Relaxed crystal structures

Ce2Ru2Tl (Cmmm), relaxed in r2SCAN:
{"group": "Cmmm", "cell": {"a": 3.798, "b": 15.786, "c": 3.741}, "sites": [["Ce", "4i", 0, 0.15, 0], ["Ru", "4j", 0, 0.324, 0.5], ["Tl", "2c", 0.5, 0, 0.5]]}

Ce2Ru2Sn (Cmmm), relaxed in r2SCAN:
{"group": "Cmmm", "cell": {"a": 3.808, "b": 15.45, "c": 3.742}, "sites": [["Ce", "4i", 0, 0.1457, 0], ["Ru", "4j", 0, 0.3244, 0.5], ["Sn", "2c", 0.5, 0, 0.5]]}

Ce2Ru2Pb (Cmmm), relaxed in r2SCAN:
{"group": "Cmmm", "cell": {"a": 3.811, "b": 15.778, "c": 3.737}, "sites": [["Ce", "4i", 0, 0.1488, 0], ["Ru", "4j", 0, 0.3227, 0.5], ["Pb", "2c", 0.5, 0, 0.5]]}

Ce2Ru2In (Cmmm), relaxed in r2SCAN:
{"group": "Cmmm", "cell": {"a": 3.795, "b": 15.652, "c": 3.744}, "sites": [["Ce", "4i", 0, 0.1489, 0], ["Ru", "4j", 0, 0.3249, 0.5], ["In", "2c", 0.5, 0, 0.5]]}

LaAu (Pm-3m), relaxed in r2SCAN:
{"group": "Pm-3m", "cell": {"a": 3.773}, "sites": [["La", "1a", 0, 0, 0], ["Au", "1b", 0.5, 0.5, 0.5]]}

Y2Rh2Au (Cmmm), relaxed in r2SCAN:
{"group": "Cmmm", "cell": {"a": 3.87, "b": 14.321, "c": 3.763}, "sites": [["Y", "4i", 0, 0.1325, 0], ["Rh", "4j", 0, 0.3105, 0.5], ["Au", "2c", 0.5, 0, 0.5]]}
